Relaxed structures from a DFT study of interstitial H near the interface of SiO2 on Si(111)

They can include metastable forms and reference structures, such as a clean host or a free molecule. Learned potentials proposed many of the starting structures, and made any amorphous part.

A periodic cell (H7O85Si182, charge +1), relaxed in r2SCAN:
274
Lattice="11.5491 0 0 0 13.3358 0 -0.2515 0.7446 30.4363" pbc="T T T"
Si 7.635 0.192 0.648
Si 9.55 3.617 0.559
Si 11.441 0.27 0.701
Si 1.969 3.439 0.714
Si 0.043 6.889 0.734
Si 9.588 10.239 0.674
Si 1.861 10.264 0.717
Si 5.616 10.314 0.703
Si 3.79 0.375 0.766
Si 5.683 3.59 0.804
Si 3.765 6.931 0.753
Si 7.625 6.847 0.851
Si 7.655 2.454 1.389
Si 11.47 2.501 1.428
Si 7.596 9.155 1.367
Si 1.858 12.51 1.428
Si 1.908 5.703 1.48
Si 9.618 5.798 1.481
Si 3.757 9.148 1.536
Si 11.5 9.126 1.485
Si 5.686 12.514 1.49
Si 9.552 12.452 1.484
Si 5.669 5.805 1.579
Si 3.828 2.487 1.734
Si 7.653 2.465 3.783
Si 11.481 2.489 3.811
Si 1.882 5.764 3.847
Si 9.593 5.796 3.839
Si 7.624 9.149 3.766
Si 11.485 9.134 3.839
Si 1.856 12.491 3.807
Si 9.556 12.469 3.837
Si 5.692 5.811 3.913
Si 3.781 9.147 3.878
Si 5.7 12.493 3.851
Si 3.799 2.48 4.028
Si 9.564 1.362 4.606
Si 7.649 4.689 4.601
Si 11.496 4.688 4.647
Si 1.855 8.006 4.614
Si 5.717 8.048 4.637
Si 9.543 8.033 4.599
Si 3.769 11.381 4.634
Si 7.625 11.357 4.607
Si 11.487 11.364 4.611
Si 1.832 1.357 4.654
Si 5.749 1.36 4.669
Si 3.785 4.709 4.726
Si 1.841 1.355 7.014
Si 5.735 1.358 7.016
Si 9.562 1.365 6.972
Si -0.056 4.697 6.998
Si 7.648 4.7 6.965
Si 1.861 8.021 6.971
Si 5.72 8.045 6.994
Si 9.553 8.034 6.974
Si 3.778 11.376 6.997
Si 7.637 11.357 6.971
Si 11.483 11.366 6.972
Si 3.788 4.706 7.054
Si 7.65 0.237 7.774
Si 11.464 0.241 7.79
Si 3.786 0.261 7.791
Si 1.855 3.583 7.794
Si 5.732 3.59 7.772
Si 9.561 3.587 7.759
Si -0.065 6.926 7.766
Si 3.789 6.936 7.783
Si 7.633 6.92 7.778
Si 1.847 10.244 7.757
Si 5.709 10.266 7.777
Si 9.56 10.255 7.771
Si 1.859 3.589 10.142
Si 5.739 3.592 10.12
Si 9.563 3.596 10.11
Si -0.05 6.93 10.128
Si 3.791 6.928 10.131
Si 7.634 6.927 10.147
Si 1.843 10.24 10.115
Si 5.714 10.265 10.135
Si 9.564 10.261 10.14
Si 7.642 13.576 10.127
Si 3.786 0.263 10.16
Si 11.461 13.579 10.151
Si -0.08 2.478 10.901
Si 3.805 2.511 10.902
Si 7.656 2.462 10.896
Si 1.873 5.812 10.926
Si 5.7 5.803 10.926
Si 9.574 5.822 10.895
Si 3.777 9.152 10.892
Si 7.64 9.158 10.927
Si 1.846 12.458 10.895
Si 5.716 12.48 10.939
Si -0.078 9.138 10.953
Si 9.535 12.473 10.969
Si -0.073 2.484 13.247
Si 7.671 2.461 13.245
Si 9.593 5.829 13.243
Si 3.775 9.152 13.234
Si 1.838 12.444 13.243
Si 3.818 2.541 13.251
Si 1.89 5.814 13.291
Si 5.694 5.795 13.29
Si -0.089 9.131 13.333
Si 7.645 9.162 13.291
Si 5.715 12.483 13.306
Si 9.51 12.484 13.345
Si 1.891 1.368 13.872
Si 7.672 4.695 13.945
Si 5.72 1.402 14.021
Si -0.044 4.703 14.041
Si 5.703 8.041 13.978
Si 3.775 11.358 14.034
Si 9.578 1.385 14.129
Si 1.876 8.035 14.065
Si 9.52 8.011 14.138
Si -0.114 11.371 14.079
Si 3.777 4.724 14.21
Si 7.596 11.35 14.198
Si 1.928 1.349 16.161
Si 7.7 4.664 16.259
Si 5.698 8.041 16.302
Si 5.711 1.418 16.361
Si -0.008 4.722 16.392
Si 1.894 8.046 16.421
Si 3.746 11.35 16.381
Si 11.376 11.366 16.438
Si 9.607 1.414 16.526
Si 9.483 7.948 16.533
Si 7.552 11.326 16.625
Si 3.78 4.732 16.671
Si 1.772 10.287 17.102
Si 0.063 13.621 17.094
Si 3.804 13.586 17.052
Si 1.812 3.455 17.19
Si 5.816 3.638 17.176
Si 9.624 3.689 17.248
Si 7.463 6.791 17.181
Si -0.029 6.945 17.182
Si 7.601 13.645 17.154
Si 3.851 7.054 17.341
Si 5.553 10.16 17.301
Si 9.498 10.159 17.323
H 3.774 13.616 18.534
O 6.955 6.451 18.75
O 1.656 10.345 18.738
O 0.513 13.791 18.693
O 7.387 0.527 18.793
O 1.5 3.002 18.775
O 6.192 3.844 18.79
O 9.744 3.932 18.895
O 5.226 9.871 18.924
O 4.117 7.455 18.955
O 9.567 9.928 18.979
Si 0.146 6.886 19.512
Si 1.168 1.638 19.579
Si 6.602 5.148 19.668
H 1.168 5.899 19.936
Si 4.504 8.753 19.88
O 10.212 6.348 20.026
O 0.568 8.348 20.146
O 7.961 11.646 20.067
Si 8.028 13.245 20.109
Si 9.548 4.87 20.209
Si 1.591 9.62 20.167
O 2.519 1.101 20.306
O 9.521 13.786 20.334
Si 8.899 10.361 20.38
O 7.955 4.877 20.526
O 3.113 9.23 20.562
O 5.33 5.344 20.677
O 0.106 1.909 20.776
O 7.971 9.236 21.073
O 5.495 8.509 21.17
O 1.082 10.738 21.218
O 7.203 13.755 21.397
Si 10.575 0.921 21.454
O 10.267 4.25 21.511
O 10.016 10.752 21.462
O 4.756 1.448 21.607
Si 3.131 1.482 21.732
O 11.3 12.949 22.05
Si 6.685 9.186 22.054
Si -0.156 11.326 22.052
O 2.713 2.983 22.166
Si 6 0.794 22.326
Si 5.188 5.509 22.271
O 9.838 1.877 22.59
O 1.365 6.848 22.611
O 6.31 10.681 22.586
O 6.622 6.1 22.702
Si 10.451 3.397 22.846
O 3.919 6.388 22.763
O 2.662 13.779 22.886
H 0.655 7.386 22.967
O 5.152 4.07 23.069
H 7.733 2.016 23.233
O 6.753 2.037 23.277
O 0.41 3.242 23.314
O 5.608 13.031 23.384
O 7.038 8.442 23.474
Si 1.978 3.364 23.568
Si 2.527 6.346 23.62
O 0.002 10.835 23.57
Si 6.059 11.56 23.913
Si 6.984 6.927 24.029
O 9.729 4.125 24.08
O 2.366 4.813 24.084
Si 6.024 3.337 24.177
Si 2.299 0.705 24.46
O 8.392 6.378 24.646
O 2.422 2.298 24.698
O 0.775 13.624 24.725
O 7.315 4.021 24.769
O 4.832 11.041 24.803
O 2.309 10.883 24.938
O 7.362 11.749 24.856
H 9.893 13.062 24.852
O 2.407 7.152 25.022
Si 0.729 10.575 24.977
Si 8.694 4.834 25.069
O 5.766 6.605 25.069
O 5.125 2.709 25.329
O 0.603 9.011 25.301
O 3.343 13.235 25.388
Si 3.556 11.64 25.605
Si 11.118 13.053 25.65
Si 1.493 7.931 26.109
O 0.035 11.546 26.067
Si 7.568 11.978 26.457
O 9.137 4.689 26.604
Si 5.716 6.224 26.654
O 7.557 13.556 26.807
Si 5.083 3.165 26.915
O 5.765 4.633 26.939
O 8.967 11.297 26.893
O 0.365 7.116 26.961
O 10.9 13.963 26.951
O 7.055 6.921 27.176
O 2.502 8.586 27.191
O 3.773 11.399 27.187
O 4.363 6.747 27.322
O 6.376 11.278 27.257
O 3.605 3.231 27.515
O 5.901 2.064 27.739
O 8.444 2.467 27.741
O 10.927 3.142 27.799
O 10.644 9.355 27.786
O 1.541 1.727 27.915
Si 9.425 3.728 27.89
Si 7.329 1.343 27.954
Si 3.786 8.071 28.036
O 4.948 9.189 27.981
Si 5.046 10.801 28.004
Si -0.059 1.641 28.052
O 9.486 7.032 28.092
Si 10.925 7.77 28.08
Si 9.315 10.245 28.077
O 8.066 9.206 28.162
Si 7.981 7.597 28.285
Si 2.678 2.59 28.675
O 9.217 4.439 29.327
O 7.39 0.723 29.435
O 11.051 1.068 29.49
O 2.002 3.792 29.547
O 0.034 7.599 29.533
O 3.395 7.719 29.543
O 9.444 11.061 29.457
O 5.09 11.303 29.522
O 3.52 1.547 29.592
O 7.285 7.236 29.676
H 1.635 10.956 29.66
H 5.272 4.355 29.756

A periodic cell (H7O85Si182, charge -1), relaxed in r2SCAN:
274
Lattice="11.5491 0 0 0 13.3358 0 -0.2515 0.7446 30.4363" pbc="T T T"
Si 7.595 0.217 0.437
Si 9.591 3.686 0.577
Si 9.611 10.299 0.629
Si 5.634 10.366 0.642
Si 11.448 0.301 0.682
Si 3.774 0.403 0.743
Si 1.947 3.459 0.738
Si 0.01 6.894 0.73
Si 3.727 6.923 0.73
Si 1.862 10.298 0.699
Si 5.687 3.619 0.778
Si 7.625 6.847 0.842
Si 7.669 2.464 1.283
Si 7.611 9.178 1.292
Si 11.5 9.148 1.447
Si 1.853 12.539 1.429
Si 9.511 12.517 1.398
Si 5.697 12.561 1.439
Si 11.464 2.517 1.462
Si 1.877 5.72 1.498
Si 9.609 5.833 1.547
Si 3.773 9.166 1.46
Si 5.651 5.828 1.56
Si 3.834 2.515 1.716
Si 7.654 2.481 3.701
Si 7.627 9.17 3.708
Si 11.478 2.498 3.827
Si 3.784 9.161 3.817
Si 11.483 9.15 3.805
Si 1.854 12.506 3.798
Si 5.697 12.516 3.801
Si 9.543 12.499 3.765
Si 1.868 5.782 3.855
Si 5.687 5.831 3.893
Si 9.587 5.82 3.88
Si 3.801 2.497 4.01
Si 1.837 1.371 4.65
Si 5.759 1.38 4.633
Si 9.545 1.377 4.582
Si 7.636 4.691 4.579
Si 1.858 8.032 4.589
Si 5.72 8.072 4.601
Si 9.538 8.066 4.589
Si 3.774 11.392 4.6
Si 7.622 11.379 4.56
Si 11.468 11.387 4.571
Si 3.782 4.725 4.713
Si 11.491 4.699 4.661
Si 9.552 1.375 6.949
Si 7.64 4.706 6.943
Si 1.862 8.039 6.948
Si 7.634 11.372 6.933
Si 11.472 11.38 6.938
Si 1.843 1.366 7.006
Si 5.737 1.371 6.985
Si -0.058 4.707 7.003
Si 3.786 4.719 7.041
Si 5.719 8.062 6.963
Si 9.55 8.057 6.96
Si 3.779 11.383 6.966
Si 9.552 3.596 7.748
Si 1.841 10.262 7.732
Si 7.645 0.246 7.759
Si 3.791 0.268 7.769
Si 11.458 0.253 7.769
Si 1.856 3.593 7.791
Si 5.729 3.597 7.76
Si 7.63 6.932 7.754
Si 11.482 6.944 7.751
Si 3.789 6.951 7.765
Si 5.71 10.28 7.756
Si 9.554 10.275 7.757
Si 11.457 0.249 10.133
Si 3.789 0.266 10.141
Si 1.86 3.595 10.137
Si 5.737 3.597 10.106
Si 9.557 3.602 10.099
Si -0.054 6.941 10.113
Si 3.79 6.937 10.116
Si 7.631 6.935 10.126
Si 1.837 10.25 10.092
Si 5.712 10.274 10.119
Si 9.56 10.274 10.127
Si 7.638 13.581 10.115
Si -0.084 2.484 10.89
Si 3.807 2.513 10.894
Si 7.652 2.466 10.891
Si 1.869 5.821 10.915
Si 5.7 5.809 10.912
Si 9.57 5.83 10.884
Si -0.082 9.148 10.943
Si 3.772 9.162 10.876
Si 7.639 9.165 10.915
Si 1.845 12.464 10.88
Si 5.714 12.486 10.935
Si 9.533 12.482 10.964
Si -0.077 2.485 13.236
Si 3.823 2.538 13.242
Si 7.669 2.462 13.242
Si 9.589 5.832 13.235
Si 3.767 9.156 13.22
Si 1.838 12.445 13.229
Si 1.882 5.816 13.28
Si 5.696 5.795 13.277
Si -0.094 9.134 13.324
Si 7.645 9.167 13.282
Si 5.713 12.486 13.304
Si 9.51 12.487 13.343
Si 1.891 1.369 13.855
Si 5.722 1.401 14.033
Si -0.051 4.702 14.037
Si 7.673 4.695 13.951
Si 5.699 8.045 13.955
Si 3.772 11.358 14.036
Si 9.577 1.388 14.13
Si 1.87 8.036 14.062
Si 9.516 8.013 14.14
Si -0.112 11.372 14.077
Si 3.774 4.726 14.191
Si 7.594 11.354 14.199
Si 1.93 1.344 16.141
Si 7.705 4.657 16.27
Si 5.691 8.04 16.273
Si 5.719 1.411 16.378
Si -0.019 4.711 16.39
Si 1.88 8.035 16.42
Si 3.742 11.342 16.387
Si 11.381 11.362 16.438
Si 9.607 1.408 16.526
Si 9.476 7.946 16.542
Si 3.775 4.729 16.642
Si 7.55 11.33 16.626
Si 3.801 13.583 17.047
Si 1.77 10.272 17.119
Si 0.068 13.621 17.084
Si 1.814 3.449 17.171
Si 5.807 3.64 17.172
Si 7.445 6.79 17.175
Si -0.041 6.926 17.192
Si 7.611 13.643 17.192
Si 9.624 3.674 17.278
Si 3.85 7.046 17.319
Si 5.558 10.149 17.295
Si 9.495 10.166 17.323
H 3.752 13.621 18.527
O 0.534 0.456 18.666
O 1.52 2.994 18.748
O 6.899 6.473 18.725
O 7.427 0.536 18.815
O 6.151 3.872 18.778
O 1.661 10.306 18.752
O 9.75 3.895 18.921
O 4.129 7.431 18.924
O 5.245 9.836 18.907
O 9.565 9.962 18.97
Si 0.181 6.816 19.525
Si 1.185 1.635 19.573
Si 6.559 5.174 19.67
H 1.236 5.839 19.881
Si 4.545 8.708 19.877
O 10.278 6.259 20.081
O 0.61 8.282 20.13
O 7.971 11.677 20.1
Si 1.623 9.559 20.179
Si 8.025 13.286 20.185
O 2.525 1.085 20.286
Si 9.53 4.814 20.258
Si 8.904 10.388 20.386
O 9.539 13.793 20.374
O 7.934 4.917 20.474
O 3.151 9.183 20.549
O 0.112 1.925 20.739
O 5.307 5.366 20.685
O 7.998 9.227 21.041
O 5.551 8.449 21.137
O 1.117 10.644 21.252
O 10.051 10.742 21.445
O 7.192 13.816 21.425
Si 10.636 0.905 21.468
O 4.752 1.382 21.558
O 10.106 4.164 21.6
Si 3.155 1.455 21.722
Si -0.118 11.3 22.045
O -0.135 12.913 21.952
O 2.688 2.95 22.149
Si 6.731 9.128 22.052
Si 5.182 5.49 22.301
Si 6.012 0.867 22.42
O 1.373 6.791 22.589
O 6.307 10.594 22.584
O 10.01 1.775 22.687
O 6.632 6.071 22.695
O 3.929 6.435 22.754
Si 10.411 3.339 22.949
O 2.635 13.759 22.864
H 0.583 7.181 22.971
O 5.077 4.077 23.075
O 0.412 3.427 23.296
O 5.566 12.941 23.287
O 6.561 1.99 23.419
O 7.144 8.373 23.442
Si 1.982 3.379 23.554
Si 2.548 6.333 23.616
O -0.011 10.848 23.576
Si 6.041 11.529 23.878
Si 7.034 6.865 24.033
O 2.448 4.802 24.094
Si 5.951 3.265 24.177
O 9.68 3.981 24.222
Si 2.261 0.687 24.432
O 2.356 2.278 24.675
O 7.166 4.131 24.732
O 8.42 6.309 24.694
O 0.736 13.597 24.692
O 4.798 11.008 24.76
O 7.335 11.692 24.837
H 9.847 13.051 24.885
O 2.37 7.167 25.001
Si 0.702 10.571 24.99
O 2.286 10.841 24.957
Si 8.594 4.727 25.138
O 5.779 6.644 25.055
O 0.541 9.005 25.306
O 5 2.876 25.413
O 3.297 13.209 25.364
Si 3.547 11.622 25.577
Si 11.09 13.052 25.65
Si 1.454 7.929 26.093
O 0.018 11.547 26.079
H 7.694 2.143 26.386
Si 7.537 11.861 26.455
Si 5.701 6.299 26.645
O 8.947 4.576 26.705
O 8.95 11.145 26.838
Si 5.094 3.278 26.987
O 5.813 4.746 27.042
O 0.354 7.082 26.951
O 7.503 13.35 26.965
O 10.921 13.966 26.957
O 6.953 7.144 27.183
O 2.434 8.602 27.196
O 6.373 10.995 27.157
O 3.784 11.39 27.161
O 4.302 6.798 27.251
O 3.61 3.418 27.609
Si 7.37 1.502 27.734
O 10.894 3.164 27.748
O 1.554 1.834 27.824
O 10.673 9.333 27.825
O 5.845 2.171 27.854
O 9.439 7.041 27.946
Si -0.04 1.693 28.01
Si 9.408 3.749 28.035
Si 5.037 10.773 27.992
Si 10.894 7.729 28.053
Si 3.695 8.049 28.051
Si 9.353 10.241 28.105
O 4.821 9.185 28.177
Si 7.972 7.617 28.306
O 8.124 9.22 28.419
O 8.486 2.524 28.483
Si 2.654 2.675 28.66
O 7.217 14.009 29.298
O 9.472 4.679 29.382
O 9.547 11.153 29.424
O 11.178 1.118 29.481
O -0.062 7.505 29.532
O 3.272 7.585 29.531
O 5.144 11.394 29.471
O 3.436 1.589 29.588
O 1.921 3.821 29.574
H 1.617 11.015 29.642
H 5.222 4.42 29.742
O 7.352 7.115 29.697

A periodic cell (H7O85Si182, charge -1), relaxed in r2SCAN:
274
Lattice="11.5491 0 0 0 13.3358 0 -0.2515 0.7446 30.4363" pbc="T T T"
Si 9.547 3.645 0.475
Si 7.647 0.235 0.603
Si 11.453 0.314 0.641
Si 3.797 0.412 0.726
Si 1.982 3.477 0.683
Si 0.028 6.909 0.701
Si 3.742 6.966 0.722
Si 1.864 10.292 0.695
Si 5.618 10.341 0.659
Si 9.597 10.289 0.653
Si 5.683 3.623 0.786
Si 7.619 6.871 0.842
Si 7.602 9.186 1.334
Si 7.662 2.491 1.355
Si 11.471 2.539 1.379
Si 1.861 12.544 1.389
Si 5.696 12.544 1.442
Si 1.897 5.733 1.464
Si 9.613 5.812 1.453
Si 11.5 9.15 1.457
Si 3.761 9.179 1.513
Si 9.563 12.5 1.455
Si 5.652 5.839 1.558
Si 3.831 2.516 1.716
Si 7.624 9.169 3.737
Si 7.656 2.486 3.752
Si 11.481 2.51 3.771
Si 1.876 5.781 3.83
Si 9.592 5.806 3.812
Si 11.485 9.148 3.812
Si 1.857 12.511 3.772
Si 5.704 12.51 3.809
Si 9.56 12.494 3.809
Si 5.684 5.831 3.891
Si 3.781 9.165 3.855
Si 3.8 2.495 4.009
Si 1.829 1.374 4.629
Si 5.753 1.374 4.642
Si 9.566 1.384 4.585
Si 7.644 4.707 4.578
Si 11.492 4.701 4.63
Si 1.855 8.022 4.597
Si 9.542 8.046 4.573
Si 5.718 8.067 4.62
Si 3.772 11.4 4.607
Si 7.628 11.376 4.582
Si 11.489 11.381 4.585
Si 3.781 4.724 4.711
Si 7.645 4.707 6.943
Si 11.482 11.372 6.948
Si 1.838 1.361 6.993
Si 5.736 1.361 6.993
Si 9.56 1.372 6.953
Si -0.059 4.701 6.982
Si 3.786 4.711 7.04
Si 1.86 8.025 6.955
Si 9.552 8.039 6.95
Si 5.718 8.053 6.98
Si 3.778 11.382 6.973
Si 7.635 11.365 6.951
Si 9.556 3.593 7.746
Si 1.846 10.248 7.739
Si 7.648 0.242 7.764
Si 11.462 0.245 7.774
Si 3.785 0.265 7.773
Si 1.852 3.586 7.783
Si 5.733 3.592 7.755
Si 3.786 6.94 7.777
Si 7.633 6.926 7.763
Si 11.481 6.929 7.753
Si 5.707 10.273 7.768
Si 9.56 10.259 7.753
Si 3.784 0.255 10.145
Si 1.857 3.583 10.133
Si 5.742 3.585 10.102
Si 9.558 3.591 10.099
Si -0.057 6.923 10.118
Si 3.787 6.92 10.129
Si 7.634 6.923 10.134
Si 1.838 10.231 10.099
Si 5.708 10.26 10.133
Si 9.563 10.256 10.126
Si 7.637 13.569 10.122
Si 11.457 13.572 10.137
Si -0.085 2.471 10.89
Si 3.809 2.503 10.887
Si 7.655 2.454 10.897
Si 1.864 5.803 10.926
Si 5.704 5.794 10.916
Si 9.569 5.814 10.896
Si -0.082 9.129 10.949
Si 3.768 9.144 10.893
Si 7.641 9.153 10.922
Si 1.842 12.446 10.882
Si 5.71 12.473 10.944
Si 9.533 12.466 10.965
Si -0.079 2.466 13.234
Si 3.827 2.524 13.234
Si 9.586 5.81 13.248
Si 3.757 9.131 13.24
Si 1.83 12.423 13.23
Si 7.674 2.442 13.25
Si 1.873 5.791 13.294
Si 5.701 5.775 13.279
Si -0.095 9.112 13.333
Si 7.647 9.149 13.289
Si 5.704 12.467 13.318
Si 9.507 12.468 13.344
Si 1.893 1.351 13.833
Si 5.721 1.387 14.037
Si 7.672 4.672 13.97
Si 5.7 8.025 13.956
Si 3.758 11.337 14.049
Si 9.583 1.364 14.14
Si -0.061 4.674 14.057
Si 1.859 8.006 14.089
Si 11.429 11.351 14.084
Si 3.778 4.709 14.186
Si 9.517 7.991 14.153
Si 7.592 11.335 14.206
Si 1.939 1.326 16.112
Si 7.713 4.627 16.291
Si 5.695 8.017 16.271
Si 5.722 1.396 16.383
Si -0.039 4.666 16.414
Si 3.712 11.314 16.402
Si 11.367 11.337 16.446
Si 9.623 1.373 16.539
Si 1.851 7.984 16.454
Si 3.785 4.711 16.628
Si 9.482 7.915 16.556
Si 7.547 11.308 16.633
Si 3.799 13.565 17.037
Si 1.832 3.429 17.145
Si 1.734 10.225 17.139
Si 0.101 13.594 17.086
Si 5.809 3.629 17.194
Si 7.451 6.768 17.18
Si 7.616 13.624 17.185
Si 9.611 3.622 17.331
Si -0.069 6.86 17.251
Si 3.854 7.023 17.312
Si 5.547 10.136 17.275
Si 9.483 10.131 17.346
H 3.734 13.622 18.516
O 0.657 13.752 18.634
O 1.596 2.968 18.718
O 6.93 6.472 18.734
O 7.425 0.542 18.799
O 6.138 3.889 18.797
O 1.543 10.236 18.765
O 4.169 7.409 18.907
O 5.221 9.839 18.883
O 9.687 3.794 18.967
O 9.533 9.898 18.989
Si 1.257 1.617 19.561
Si 0.201 6.657 19.593
Si 6.575 5.184 19.695
H 1.349 5.751 19.823
Si 4.525 8.71 19.851
O 7.975 11.673 20.042
O 0.593 8.152 20.145
O 10.394 6.006 20.247
Si 1.564 9.454 20.179
Si 8.054 13.284 20.157
O 2.599 1.119 20.309
O 9.575 13.759 20.304
Si 9.518 4.614 20.396
Si 8.885 10.388 20.398
O 7.923 4.911 20.519
O 3.109 9.124 20.495
O 0.142 1.92 20.659
O 5.31 5.426 20.688
O 7.949 9.278 21.105
O 5.495 8.545 21.151
O 1.093 10.489 21.301
Si 10.696 0.875 21.404
O 10.033 10.75 21.447
O 7.182 13.77 21.389
O 4.792 1.507 21.609
O 9.917 3.797 21.684
Si 3.187 1.513 21.759
O -0.002 12.862 21.75
Si -0.107 11.285 22.01
Si 6.64 9.273 22.063
O 2.638 2.97 22.213
Si 5.147 5.59 22.295
Si 6.089 0.979 22.405
O 6.258 10.789 22.511
O 1.19 6.534 22.592
O 10.099 1.565 22.689
O 6.541 6.295 22.705
O 3.804 6.421 22.718
H 0.317 6.266 22.91
O 2.717 13.77 22.884
O 5.168 4.189 23.096
O 6.762 2.147 23.273
Si 10.238 3.214 23.251
O 0.326 3.283 23.441
O 5.633 13.141 23.401
O 6.912 8.602 23.528
Si 1.89 3.342 23.626
Si 2.433 6.248 23.596
O -0.036 10.935 23.575
O 9.946 4.838 23.916
Si 6.037 11.661 23.858
Si 6.166 3.394 24.09
Si 6.891 7.073 24.068
O 2.405 4.755 24.181
Si 2.292 0.695 24.434
H 9.53 2.688 24.468
O 7.399 4.248 24.647
O 0.763 13.592 24.642
O 2.402 2.268 24.735
O 8.286 6.645 24.759
O 4.819 11.092 24.751
O 7.346 11.745 24.828
O 2.294 7.173 24.934
O 2.29 10.865 24.923
H 9.849 13.086 24.862
Si 8.773 5.08 24.96
Si 0.694 10.623 24.969
O 5.656 6.709 25.086
O 5.249 2.866 25.324
O 0.521 9.069 25.315
O 3.296 13.229 25.412
Si 3.538 11.641 25.567
Si 11.105 13.097 25.599
Si 1.422 7.95 26.042
O 0.026 11.598 26.074
Si 7.544 11.987 26.416
O 9.151 4.783 26.534
Si 5.685 6.292 26.653
O 7.525 13.554 26.808
O 10.949 0.695 26.903
Si 5.163 3.262 26.883
O 0.31 7.14 26.932
O 8.941 11.309 26.883
O 5.851 4.728 27.01
O 2.456 8.578 27.135
O 6.961 7.104 27.182
O 6.366 11.257 27.227
O 3.757 11.38 27.154
O 4.307 6.731 27.353
O 3.676 3.312 27.502
O 5.937 2.144 27.75
O 8.49 2.492 27.663
O 10.945 3.221 27.765
Si 9.429 3.795 27.775
O 10.625 9.392 27.808
Si 7.354 1.395 27.9
O 1.569 1.819 27.891
Si -0.034 1.722 27.99
Si 10.885 7.796 28.049
Si 3.723 8.077 28.003
O 4.899 9.185 27.987
Si 5.029 10.794 27.962
O 9.433 7.086 28.076
Si 9.309 10.301 28.085
Si 7.939 7.667 28.291
O 8.059 9.28 28.287
Si 2.724 2.667 28.626
O 9.202 4.464 29.258
O 7.438 0.791 29.401
O 11.083 1.131 29.44
O 9.48 11.153 29.447
O 2.052 3.862 29.526
O 0 7.595 29.507
O 3.311 7.765 29.526
O 5.083 11.313 29.486
O 3.534 1.605 29.567
H 1.639 10.974 29.64
H 5.262 4.392 29.743
O 7.269 7.236 29.682
